Relaxed point defects in K2ZnGeO4 (Pca21)

Each is one defect in a periodic cell, named by the atoms that it adds and removes. Nearby atoms may have rearranged, and its site needn't be the most stable one. Unless it was free, the lattice is the bulk crystal's, which may come from another functional.

One O vacancy (Ge16K32O63Zn16, charge +2), loosely relaxed in r2SCAN:
127
Lattice="0 -11.0268 0 -11.0653 0 0 0 0 -15.8956" pbc="T T T"
K -10.838 -10.982 -15.842
Zn -2.657 -8.485 -15.794
K -5.185 -5.611 -15.754
K -10.798 -5.466 -15.837
Zn -2.623 -3.019 -15.791
K -5.258 -0.001 -15.824
Zn -8.212 -8.175 -15.715
Zn -8.166 -2.396 -15.738
O -6.519 -3.35 -15.282
O -6.465 -8.804 -15.217
O -0.925 -7.729 -15.236
O -0.932 -2.236 -15.192
O -3.815 -3.385 -14.314
O -3.763 -8.761 -14.233
O -9.312 -7.736 -14.226
O -9.288 -2.258 -14.207
Ge -5.476 -2.898 -13.882
K -2.551 -0.306 -13.872
K -8.084 -10.739 -13.801
Ge -5.451 -8.375 -13.814
Ge -10.995 -8.186 -13.83
K -2.531 -5.869 -13.827
K -8.119 -5.197 -13.796
Ge -10.976 -2.684 -13.812
O -5.697 -1.174 -13.551
O -0.168 -9.91 -13.514
O -5.752 -6.668 -13.477
O -0.151 -4.415 -13.519
O -5.881 -9.317 -12.377
O -0.374 -7.286 -12.369
O -5.919 -3.774 -12.408
O -0.342 -1.788 -12.347
Zn -10.978 -10.971 -11.884
Zn -5.457 -5.591 -11.876
Zn -10.986 -5.457 -11.873
Zn -5.442 -0.128 -11.896
K -8.152 -7.966 -11.762
K -2.638 -3.093 -11.808
K -2.637 -8.603 -11.738
K -8.171 -2.46 -11.727
O -9.164 -10.523 -11.341
O -3.637 -5.992 -11.336
O -9.178 -5.016 -11.32
O -3.628 -0.542 -11.324
O -1.113 -10.468 -10.439
O -6.657 -6.116 -10.441
O -1.119 -4.928 -10.434
O -6.646 -0.603 -10.444
Ge -8.144 -10.822 -9.926
K -10.826 -8.254 -9.896
K -5.3 -8.331 -9.894
Ge -2.617 -5.727 -9.914
Ge -8.152 -5.313 -9.912
K -5.273 -2.805 -9.878
K -10.833 -2.739 -9.872
Ge -2.607 -0.241 -9.906
O -7.687 -9.28 -9.18
O -2.16 -7.286 -9.203
O -7.673 -3.769 -9.182
O -2.146 -1.78 -9.15
O -3.36 -10.2 -8.703
O -8.919 -6.36 -8.706
O -3.378 -4.695 -8.686
O -8.93 -0.854 -8.742
K -5.771 -5.515 -7.97
K -5.746 -11.015 -7.94
Zn -2.877 -8.499 -7.879
Zn -8.416 -8.052 -7.874
K -0.221 -5.58 -7.929
Zn -8.404 -2.525 -7.894
K -0.207 -0.023 -7.946
Zn -2.852 -3.011 -7.837
O -10.14 -8.785 -7.253
O -4.607 -7.766 -7.261
O -10.091 -3.315 -7.228
O -4.544 -2.229 -7.204
O -1.783 -8.589 -6.26
O -7.324 -7.817 -6.286
O -1.73 -3.362 -6.255
O -7.31 -2.24 -6.32
K -3.084 -5.854 -6.098
K -8.41 -5.181 -6.058
K -8.471 -10.687 -6.015
K -2.95 -0.264 -6.024
Ge -0.072 -8.321 -5.872
Ge -5.64 -8.227 -5.897
Ge -0.069 -2.822 -5.894
Ge -5.644 -2.679 -5.893
O -5.338 -9.94 -5.564
O -5.45 -4.424 -5.598
O -10.891 -1.106 -5.566
O -10.713 -6.617 -5.498
O -10.737 -9.213 -4.391
O -5.262 -7.324 -4.401
O -10.729 -3.695 -4.359
O -5.284 -1.824 -4.377
Zn -0.422 -5.401 -4.297
Zn -5.545 -5.465 -3.995
Zn -0.093 -0.034 -3.954
Zn -5.63 -10.978 -3.949
K -2.976 -8.632 -3.854
K -8.416 -7.902 -3.864
K -2.951 -2.996 -3.854
K -8.435 -2.34 -3.89
O -7.455 -10.502 -3.419
O -1.865 -6.124 -3.362
O -7.46 -5.064 -3.38
O -1.929 -0.435 -3.442
O -4.463 -10.517 -2.454
O -4.434 -4.928 -2.497
O -9.976 -0.525 -2.477
Ge -8.467 -10.753 -1.993
K -0.328 -8.346 -1.951
Ge -2.925 -5.729 -1.973
Ge -2.902 -0.196 -1.98
K -5.784 -8.301 -1.922
K -0.318 -2.656 -1.93
K -5.632 -2.557 -1.874
Ge -8.013 -5.04 -1.754
O -8.903 -9.16 -1.318
O -3.244 -1.775 -1.253
O -3.389 -7.268 -1.24
O -8.945 -3.689 -1.239
O -2.071 -4.653 -0.865
O -2.129 -10.136 -0.815
O -7.69 -0.771 -0.778
O -7.778 -6.384 -0.73

One K vacancy (Ge16K31O64Zn16, charge -1), relaxed in r2SCAN:
127
Lattice="0 -11.0268 0 -11.0653 0 0 0 0 -15.8956" pbc="T T T"
Zn -2.674 -8.437 -15.852
K -5.302 -5.532 -15.859
K -10.89 -5.443 -15.887
Zn -8.206 -2.584 -15.859
Zn -8.143 -7.988 -15.78
Zn -2.672 -2.973 -15.77
K -5.318 -0.049 -15.805
O -0.995 -7.688 -15.162
O -6.475 -3.291 -15.238
O -0.951 -2.253 -15.173
O -6.501 -8.835 -15.12
O -9.322 -7.666 -14.292
K -8.449 -10.792 -14.178
O -3.745 -8.684 -14.25
O -3.804 -3.217 -14.217
O -9.248 -2.512 -14.235
K -2.286 -0.179 -14.142
Ge -10.971 -8.182 -13.854
K -2.618 -5.826 -13.901
K -8.131 -5.157 -13.89
Ge -5.429 -8.332 -13.803
Ge -5.497 -2.824 -13.833
Ge -10.965 -2.718 -13.837
O -0.024 -9.919 -13.561
O -5.743 -6.61 -13.51
O -0.283 -4.419 -13.479
O -5.864 -1.124 -13.481
O -5.902 -3.741 -12.361
O -0.207 -1.786 -12.35
O -5.731 -9.194 -12.281
O -0.298 -7.337 -12.331
Zn -10.935 -10.946 -11.912
K -8.125 -7.997 -11.857
Zn -5.459 -5.573 -11.888
Zn -10.99 -5.475 -11.892
Zn -5.441 -0.055 -11.915
K -2.646 -8.604 -11.782
K -2.558 -3.036 -11.847
K -8.152 -2.373 -11.794
O -9.095 -10.558 -11.37
O -3.588 -0.479 -11.404
O -3.64 -6.014 -11.335
O -9.185 -4.989 -11.322
O -1.069 -10.459 -10.453
O -6.663 -6.105 -10.442
O -1.11 -4.938 -10.43
O -6.58 -0.55 -10.391
Ge -2.591 -0.218 -9.965
Ge -8.115 -10.815 -9.921
K -10.806 -8.245 -9.871
Ge -2.615 -5.727 -9.92
Ge -8.158 -5.3 -9.917
K -5.276 -2.791 -9.908
K -10.793 -2.748 -9.882
K -5.297 -8.289 -9.845
O -7.714 -9.252 -9.181
O -2.156 -7.284 -9.197
O -7.686 -3.754 -9.179
O -2.157 -1.78 -9.237
O -3.348 -10.19 -8.751
O -8.928 -6.348 -8.706
O -3.385 -4.682 -8.712
O -8.907 -0.85 -8.735
K -5.724 -10.987 -7.914
Zn -2.872 -8.5 -7.863
K -5.766 -5.49 -7.933
K -0.243 -5.526 -7.912
Zn -2.872 -2.978 -7.883
K -0.231 -0.033 -7.923
Zn -8.427 -8.039 -7.845
Zn -8.395 -2.529 -7.847
O -4.586 -7.745 -7.256
O -4.595 -2.247 -7.285
O -10.135 -8.793 -7.22
O -10.103 -3.286 -7.212
O -1.79 -8.749 -6.28
O -7.294 -7.787 -6.291
O -1.773 -3.23 -6.306
O -7.292 -2.245 -6.278
K -8.492 -10.726 -5.989
K -2.974 -5.819 -5.958
K -8.497 -5.211 -5.967
Ge -0.113 -8.318 -5.86
Ge -5.609 -8.199 -5.875
Ge -0.096 -2.828 -5.857
Ge -5.609 -2.691 -5.893
K -2.961 -0.319 -5.941
O -5.35 -9.924 -5.565
O -10.926 -6.588 -5.556
O -5.401 -4.424 -5.585
O -10.904 -1.096 -5.556
O -10.796 -9.201 -4.37
O -5.192 -7.303 -4.4
O -10.803 -3.706 -4.354
O -5.133 -1.793 -4.439
Zn -5.632 -10.99 -3.949
Zn -0.103 -5.583 -3.88
Zn -5.65 -5.457 -3.94
Zn -0.107 -0.037 -3.936
K -2.85 -8.565 -3.753
K -8.459 -7.982 -3.848
K -2.844 -3.075 -3.795
K -8.492 -2.429 -3.811
O -7.494 -10.725 -3.479
O -1.972 -5.913 -3.431
O -7.504 -5.097 -3.448
O -1.944 -0.453 -3.408
O -4.48 -10.476 -2.47
O -9.988 -6.177 -2.453
O -4.481 -4.902 -2.491
O -10.02 -0.432 -2.43
Ge -8.435 -10.831 -1.968
Ge -2.967 -5.693 -1.987
Ge -8.489 -5.329 -1.992
Ge -2.942 -0.192 -1.965
K -5.818 -8.269 -1.916
K -5.761 -2.674 -1.946
K -0.251 -2.56 -1.804
K -0.044 -8.682 -1.672
O -8.556 -9.178 -1.357
O -3.426 -7.253 -1.283
O -8.94 -3.744 -1.337
O -3.35 -1.755 -1.23
O -2.205 -10.131 -0.79
O -7.669 -6.3 -0.758
O -2.214 -4.662 -0.76
O -7.671 -0.901 -0.806

One Zn vacancy (Ge16K32O64Zn15, charge -2), relaxed in r2SCAN:
127
Lattice="0 -11.0268 0 -11.0653 0 0 0 0 -15.8956" pbc="T T T"
K -5.317 -11.008 -15.866
Zn -8.163 -8.01 -15.85
K -5.337 -5.556 -15.883
K -10.824 -5.444 -15.857
K -10.836 0.001 -15.889
Zn -2.679 -8.483 -15.757
Zn -2.643 -3 -15.789
Zn -8.184 -2.548 -15.799
O -6.434 -8.728 -15.251
O -6.476 -3.299 -15.167
O -0.916 -2.25 -15.234
O -0.989 -7.683 -15.102
O -9.285 -7.713 -14.295
O -3.755 -8.774 -14.176
O -3.739 -3.303 -14.226
O -9.301 -2.345 -14.231
K -8.058 -10.704 -13.998
K -2.631 -5.832 -13.862
K -8.087 -5.202 -13.863
K -2.533 -0.308 -13.933
Ge -5.445 -8.324 -13.825
Ge -10.939 -8.177 -13.806
Ge -5.405 -2.834 -13.827
Ge -10.997 -2.716 -13.827
O -0.106 -9.914 -13.545
O -5.659 -6.592 -13.526
O -0.262 -4.429 -13.502
O -5.626 -1.099 -13.539
O -5.935 -9.256 -12.397
O -0.38 -1.77 -12.397
O -0.173 -7.348 -12.263
O -5.784 -3.698 -12.324
Zn -10.892 -10.975 -11.903
Zn -5.458 -5.569 -11.868
Zn -10.964 -5.463 -11.852
Zn -5.376 -0.046 -11.899
K -2.644 -3.071 -11.769
K -8.074 -2.391 -11.809
K -2.502 -8.582 -11.675
K -8.266 -8.01 -11.701
O -9.004 -10.752 -11.543
O -9.179 -4.806 -11.434
O -3.512 -0.381 -11.415
O -3.658 -6.08 -11.309
O -6.747 -6.09 -10.534
O -1.165 -4.927 -10.463
O -0.978 -10.487 -10.417
O -6.499 -0.606 -10.431
Ge -8.078 -10.888 -10.019
Ge -8.218 -5.223 -9.98
Ge -2.522 -0.212 -9.953
K -5.477 -8.309 -9.859
Ge -2.633 -5.753 -9.899
K -10.777 -2.803 -9.941
K -5.24 -2.789 -9.821
K -10.522 -8.309 -9.52
O -7.819 -9.355 -9.25
O -2.174 -1.824 -9.288
O -2.121 -7.281 -9.163
O -7.597 -3.726 -9.231
O -8.932 -1.004 -8.957
O -9.112 -6.171 -8.846
O -3.282 -10.2 -8.742
O -3.428 -4.685 -8.721
K -0.14 -0.271 -7.964
K -5.651 -10.91 -7.918
Zn -2.922 -8.483 -7.859
K -5.884 -5.58 -7.939
K -0.313 -5.524 -7.876
Zn -2.848 -2.999 -7.879
Zn -8.363 -2.54 -7.901
O -4.681 -7.792 -7.327
O -10.07 -3.265 -7.214
O -4.459 -2.122 -7.207
O -10.499 -9.041 -7.07
K -8.294 -10.158 -6.559
O -7.201 -2.084 -6.422
O -1.731 -3.343 -6.338
K -8.6 -5.55 -6.201
O -2.098 -8.562 -6.118
O -7.24 -7.771 -5.972
K -2.98 -5.892 -5.958
Ge -0.085 -2.851 -5.87
Ge -5.582 -2.621 -5.924
K -2.871 -0.229 -5.898
Ge -0.358 -8.383 -5.775
Ge -5.553 -8.157 -5.805
O -5.356 -4.356 -5.636
O -5.202 -9.883 -5.492
O -10.993 -6.665 -5.523
O -11.006 -1.12 -5.527
O -4.926 -7.192 -4.425
O -10.763 -3.726 -4.377
O -5.232 -1.799 -4.382
O -0.095 -9.188 -4.189
K -8.438 -2.352 -4.062
Zn -5.614 -10.965 -3.951
Zn -5.628 -5.432 -4.012
K -8.701 -8.066 -3.855
Zn -0.108 -5.575 -3.945
K -2.927 -3.126 -3.9
Zn -0.109 -0.069 -3.904
K -2.867 -8.598 -3.637
O -7.442 -4.958 -3.47
O -1.929 -5.967 -3.361
O -7.404 -10.48 -3.339
O -1.879 -0.689 -3.254
O -4.42 -10.479 -2.461
O -9.968 -6.063 -2.487
O -4.466 -4.911 -2.476
O -9.92 -0.606 -2.504
K -5.803 -8.222 -2.053
Ge -8.442 -10.823 -1.954
Ge -2.961 -5.705 -1.957
Ge -8.44 -5.274 -2.045
K -0.225 -2.797 -1.951
K -5.827 -2.72 -1.937
Ge -2.933 -0.252 -1.908
K -0.264 -8.21 -1.781
O -8.873 -3.741 -1.261
O -8.941 -9.288 -1.2
O -3.401 -7.251 -1.188
O -3.473 -1.727 -1.084
O -7.652 -6.364 -0.882
O -2.151 -10.155 -0.762
O -2.152 -4.67 -0.765
O -7.694 -0.834 -0.722

One Zn vacancy (Ge16K32O64Zn15, charge -1, atomic moments summing to 0.8 μB), loosely relaxed in r2SCAN:
127
Lattice="0 -11.0268 0 -11.0653 0 0 0 0 -15.8956" pbc="T T T"
K -5.312 -11.018 -15.854
Zn -8.167 -8.015 -15.85
K -5.338 -5.558 -15.885
K -10.837 -5.438 -15.855
Zn -2.679 -8.483 -15.763
Zn -2.645 -3 -15.789
Zn -8.181 -2.541 -15.804
O -6.445 -8.74 -15.242
O -6.484 -3.306 -15.159
O -0.919 -2.251 -15.231
O -0.995 -7.678 -15.098
O -9.289 -7.706 -14.298
O -3.76 -8.77 -14.185
O -3.747 -3.304 -14.226
O -9.296 -2.336 -14.234
K -8.074 -10.704 -13.998
K -2.635 -5.829 -13.872
K -8.101 -5.193 -13.874
K -2.531 -0.307 -13.938
Ge -5.449 -8.327 -13.827
Ge -10.94 -8.173 -13.809
Ge -5.414 -2.84 -13.821
Ge -10.991 -2.707 -13.829
O -0.102 -9.912 -13.546
O -5.675 -6.596 -13.524
O -0.256 -4.419 -13.498
O -5.653 -1.109 -13.521
O -5.933 -9.252 -12.391
O -0.363 -1.764 -12.393
O -0.163 -7.35 -12.258
O -5.793 -3.703 -12.312
Zn -10.903 -10.966 -11.909
Zn -5.445 -5.569 -11.881
Zn -10.976 -5.462 -11.868
Zn -5.381 -0.04 -11.906
K -2.628 -3.068 -11.779
K -8.079 -2.373 -11.816
K -2.505 -8.584 -11.704
K -8.253 -7.997 -11.743
O -9.02 -10.7 -11.507
O -9.19 -4.817 -11.401
O -3.524 -0.383 -11.41
O -3.662 -6.093 -11.298
O -6.73 -6.093 -10.527
O -1.153 -4.934 -10.454
O -0.986 -10.482 -10.415
O -6.508 -0.555 -10.411
Ge -8.096 -10.867 -9.994
Ge -8.185 -5.212 -9.987
Ge -2.529 -0.211 -9.954
K -5.453 -8.323 -9.878
Ge -2.628 -5.752 -9.898
K -10.786 -2.783 -9.945
K -5.23 -2.763 -9.828
K -10.564 -8.308 -9.572
O -2.179 -1.821 -9.285
O -7.817 -9.334 -9.203
O -2.111 -7.277 -9.154
O -7.602 -3.716 -9.222
O -8.933 -0.981 -8.923
O -9.02 -6.212 -8.814
O -3.285 -10.204 -8.731
O -3.422 -4.685 -8.72
K -5.853 -5.562 -7.95
K -0.161 -0.249 -7.965
K -5.656 -10.931 -7.915
Zn -2.916 -8.488 -7.874
K -0.283 -5.533 -7.881
Zn -2.844 -2.998 -7.876
Zn -8.369 -2.535 -7.885
O -4.682 -7.797 -7.336
O -10.07 -3.273 -7.227
O -4.464 -2.138 -7.201
O -10.475 -9.014 -7.086
K -8.335 -10.283 -6.444
O -7.208 -2.08 -6.411
O -1.724 -3.35 -6.338
O -2.068 -8.574 -6.142
K -8.569 -5.468 -6.127
O -7.247 -7.784 -6.023
K -2.991 -5.874 -5.965
Ge -0.078 -2.853 -5.875
Ge -5.59 -2.626 -5.918
K -2.872 -0.252 -5.893
Ge -0.337 -8.369 -5.77
Ge -5.542 -8.19 -5.828
O -5.388 -4.367 -5.639
O -5.227 -9.906 -5.51
O -10.967 -6.658 -5.529
O -10.996 -1.119 -5.539
O -5.006 -7.209 -4.433
O -10.74 -3.735 -4.391
O -5.239 -1.807 -4.375
O -0.056 -9.194 -4.208
Zn -5.638 -5.413 -3.999
K -8.422 -2.374 -4.02
Zn -5.619 -10.975 -3.941
Zn -0.118 -5.571 -3.939
K -2.924 -3.117 -3.886
Zn -0.105 -0.079 -3.903
K -8.677 -8.04 -3.828
K -2.876 -8.598 -3.65
O -7.472 -5.005 -3.487
O -7.414 -10.471 -3.366
O -1.944 -5.973 -3.392
O -1.884 -0.671 -3.27
O -4.42 -10.477 -2.47
O -9.989 -6.062 -2.48
O -4.469 -4.921 -2.488
O -9.917 -0.609 -2.51
Ge -8.438 -10.822 -1.966
K -5.797 -8.234 -2.021
Ge -2.959 -5.708 -1.971
Ge -8.451 -5.285 -2.039
K -0.221 -2.799 -1.951
K -5.813 -2.722 -1.918
Ge -2.932 -0.248 -1.913
K -0.265 -8.221 -1.78
O -8.863 -3.744 -1.264
O -8.936 -9.29 -1.21
O -3.39 -7.255 -1.205
O -3.464 -1.725 -1.09
O -7.651 -6.378 -0.893
O -2.149 -10.149 -0.773
O -2.154 -4.659 -0.791
O -7.678 -0.839 -0.747
K -10.839 -11.025 0

One Ge vacancy (Ge15K32O64Zn16, charge -4), loosely relaxed in r2SCAN:
127
Lattice="0 -11.0268 0 -11.0653 0 0 0 0 -15.8956" pbc="T T T"
Zn -2.671 -8.551 -15.888
Zn -8.263 -8.121 -15.877
Zn -2.555 -2.968 -15.869
K -10.895 -5.528 -15.78
K -5.35 -0.067 -15.773
Zn -8.101 -2.572 -15.591
O -0.974 -7.817 -15.204
O -0.816 -2.261 -15.246
O -6.501 -8.815 -15.104
O -6.378 -3.48 -14.997
O -3.727 -8.726 -14.251
O -9.305 -7.773 -14.223
O -3.622 -3.064 -14.224
K -2.661 -5.899 -13.979
K -8.103 -5.286 -14.005
O -9.272 -2.633 -13.969
K -2.411 -0.337 -14.047
K -8.11 -10.755 -13.934
Ge -10.968 -8.281 -13.866
Ge -5.414 -8.335 -13.814
Ge -11.016 -2.774 -13.78
Ge -5.325 -2.833 -13.753
O -0.06 -10.027 -13.599
O -5.652 -6.601 -13.503
O -0.473 -4.444 -13.416
O -5.745 -1.142 -13.407
O -0.343 -7.423 -12.356
O -0.418 -1.802 -12.352
O -5.736 -9.206 -12.287
O -5.56 -3.681 -12.198
Zn -10.95 -11.012 -11.918
Zn -11.04 -5.551 -11.897
Zn -5.409 -5.582 -11.864
Zn -5.397 -0.048 -11.852
K -2.68 -8.657 -11.767
K -8.158 -8.007 -11.805
K -2.651 -3.179 -11.729
K -7.984 -2.463 -11.744
O -3.567 -6.064 -11.432
O -9.193 -5.07 -11.437
O -3.578 -0.544 -11.362
O -9.124 -10.578 -11.344
O -1.09 -10.49 -10.458
O -6.672 -6.111 -10.476
O -1.081 -5.096 -10.329
O -6.565 -0.492 -10.337
Ge -8.211 -5.36 -9.987
Ge -8.132 -10.807 -9.889
Ge -2.662 -5.825 -9.928
K -10.824 -2.837 -9.926
Ge -2.597 -0.257 -9.921
K -5.345 -8.305 -9.825
K -10.904 -8.225 -9.819
K -5.33 -2.733 -9.767
O -7.776 -3.787 -9.282
O -2.356 -7.402 -9.208
O -2.142 -1.798 -9.151
O -7.778 -9.247 -9.139
O -9.021 -6.442 -8.856
O -3.535 -4.688 -8.878
O -8.935 -0.919 -8.795
O -3.389 -10.235 -8.736
K -0.15 -0.005 -8.032
Zn -2.921 -3.106 -7.902
Zn -8.445 -2.594 -7.905
K -0.281 -5.685 -7.78
K -5.928 -5.505 -7.832
K -5.824 -10.869 -7.674
Zn -3.131 -8.538 -7.714
Zn -8.389 -7.989 -7.72
O -10.117 -8.819 -7.256
O -4.844 -7.754 -7.314
O -10.157 -3.327 -7.309
O -4.584 -2.253 -7.249
O -1.761 -8.241 -6.385
O -1.806 -3.607 -6.423
O -7.313 -2.248 -6.395
O -7.26 -7.4 -6.317
K -2.793 -0.452 -6.234
Ge -0.204 -2.942 -5.967
Ge -0.069 -8.297 -5.889
K -3.177 -5.927 -5.894
Ge -5.661 -2.649 -5.879
Ge -5.727 -8.306 -5.753
O -0.308 -1.196 -5.776
O -4.416 -9.663 -5.684
K -8.868 -0.073 -5.681
K -8.454 -4.879 -5.617
O -5.442 -4.359 -5.499
O -10.583 -6.663 -5.448
O -6.811 -9.636 -4.874
O -10.96 -9.364 -4.505
O -10.832 -3.77 -4.48
O -5.252 -1.677 -4.46
O -5.174 -7.247 -4.391
Zn -5.274 -10.753 -4.324
Zn -0.365 -0.242 -3.971
K -2.836 -8.606 -3.862
K -8.566 -7.886 -3.914
Zn -0.069 -5.6 -3.915
Zn -5.678 -5.473 -3.881
K -2.924 -3.048 -3.875
O -2.294 -0.358 -3.603
O -1.905 -5.99 -3.407
O -7.405 -4.932 -3.186
O -10.166 -0.789 -2.803
K -7.821 -0.028 -2.635
O -4.4 -4.884 -2.502
O -4.699 -10.561 -2.428
O -9.981 -5.994 -2.392
K -0.108 -8.457 -1.969
K -5.939 -8.27 -1.968
Ge -2.932 -5.738 -1.989
K -11.032 -2.949 -1.98
K -5.986 -2.706 -1.993
Ge -3.102 -0.238 -2.038
Ge -8.436 -5.31 -1.798
O -8.757 -9.005 -1.501
O -3.41 -7.299 -1.284
O -3.382 -1.844 -1.324
O -2.251 -10.246 -0.851
O -8.925 -3.921 -0.824
O -7.593 -6.359 -0.655
O -2.192 -4.75 -0.711
K -10.277 -0.064 -0.37
O -7.658 -0.915 -0.308
K -5.257 -5.587 -0.009

One Ge vacancy (Ge15K32O64Zn16, charge -3, atomic moments summing to 0.8 μB), loosely relaxed in r2SCAN:
127
Lattice="0 -11.0268 0 -11.0653 0 0 0 0 -15.8956" pbc="T T T"
Zn -2.672 -8.563 -15.872
Zn -8.225 -8.146 -15.859
Zn -2.564 -2.973 -15.862
K -10.883 -5.524 -15.782
K -5.351 -0.1 -15.777
Zn -8.121 -2.557 -15.606
O -0.962 -7.828 -15.213
O -0.825 -2.26 -15.241
O -6.49 -8.836 -15.146
O -6.39 -3.427 -15.065
O -3.744 -8.779 -14.255
O -9.299 -7.797 -14.246
O -3.648 -3.068 -14.228
K -2.664 -5.901 -13.982
K -8.097 -5.273 -13.987
O -9.277 -2.618 -13.992
K -2.44 -0.351 -13.994
K -8.111 -10.749 -13.877
Ge -10.967 -8.284 -13.863
Ge -5.425 -8.356 -13.828
Ge -11.02 -2.776 -13.776
Ge -5.353 -2.836 -13.768
O -0.051 -10.029 -13.59
O -5.649 -6.619 -13.535
O -0.462 -4.45 -13.426
O -5.781 -1.15 -13.408
O -0.333 -7.417 -12.361
O -5.789 -9.222 -12.311
O -0.414 -1.808 -12.348
O -5.632 -3.716 -12.243
Zn -10.953 -11.015 -11.904
Zn -5.425 -5.61 -11.878
Zn -11.041 -5.543 -11.891
K -2.684 -8.648 -11.764
K -8.187 -8.012 -11.776
Zn -5.425 -0.058 -11.845
K -2.657 -3.186 -11.732
K -8.02 -2.459 -11.731
O -3.581 -6.051 -11.43
O -9.195 -5.064 -11.434
O -3.6 -0.543 -11.367
O -9.133 -10.579 -11.324
O -1.106 -10.487 -10.467
O -6.679 -6.123 -10.48
O -1.091 -5.101 -10.333
O -6.577 -0.51 -10.327
Ge -8.212 -5.363 -9.985
Ge -8.138 -10.814 -9.872
Ge -2.671 -5.829 -9.925
K -10.829 -2.843 -9.912
Ge -2.607 -0.263 -9.93
K -5.345 -8.316 -9.834
K -10.925 -8.221 -9.808
K -5.335 -2.767 -9.783
O -7.777 -3.795 -9.268
O -2.372 -7.409 -9.211
O -2.145 -1.806 -9.165
O -7.766 -9.262 -9.115
O -9.022 -6.448 -8.855
O -3.524 -4.7 -8.848
O -8.948 -0.918 -8.772
O -3.381 -10.248 -8.728
K -0.177 0 -8.039
Zn -2.919 -3.102 -7.904
Zn -8.437 -2.593 -7.899
K -0.283 -5.659 -7.791
K -5.925 -5.522 -7.832
K -5.788 -10.877 -7.697
Zn -3.134 -8.55 -7.712
Zn -8.382 -7.984 -7.725
O -4.85 -7.774 -7.314
O -10.145 -3.327 -7.278
O -10.107 -8.824 -7.244
O -4.579 -2.249 -7.246
O -1.756 -8.253 -6.384
O -1.797 -3.542 -6.399
O -7.309 -2.239 -6.384
O -7.262 -7.427 -6.297
K -2.77 -0.475 -6.223
K -8.802 -10.998 -5.866
Ge -0.064 -8.274 -5.898
K -3.163 -5.922 -5.919
Ge -0.184 -2.915 -5.946
Ge -5.656 -2.65 -5.88
O -4.407 -9.684 -5.688
Ge -5.715 -8.321 -5.749
O -0.224 -1.161 -5.74
K -8.436 -4.886 -5.638
O -10.59 -6.638 -5.457
O -5.432 -4.361 -5.505
O -6.79 -9.629 -4.814
O -10.936 -9.321 -4.491
O -5.148 -7.254 -4.399
O -10.835 -3.718 -4.433
O -5.252 -1.691 -4.448
Zn -5.248 -10.771 -4.327
Zn -0.328 -0.166 -4.016
K -2.83 -8.611 -3.879
K -8.558 -7.874 -3.933
Zn -0.076 -5.569 -3.926
Zn -5.651 -5.482 -3.896
K -2.92 -3.061 -3.872
O -2.233 -0.384 -3.581
O -1.892 -6.015 -3.4
O -7.385 -4.94 -3.199
O -10.207 -0.606 -2.684
K -7.767 -0.086 -2.687
O -4.39 -4.899 -2.499
O -4.671 -10.572 -2.429
O -9.979 -6.007 -2.414
K -0.175 -8.405 -1.98
K -5.87 -8.273 -1.995
Ge -2.918 -5.745 -1.984
K -5.938 -2.74 -1.999
Ge -3.073 -0.243 -2.032
K -11.032 -2.876 -1.948
Ge -8.44 -5.312 -1.834
O -8.792 -9.05 -1.489
O -3.4 -7.3 -1.266
O -3.375 -1.844 -1.319
O -2.219 -10.247 -0.852
O -8.902 -3.916 -0.861
O -7.629 -6.431 -0.725
O -2.169 -4.739 -0.725
O -7.731 -0.862 -0.306
K -10.43 -0.034 -0.204
K -5.294 -5.59 -0.029
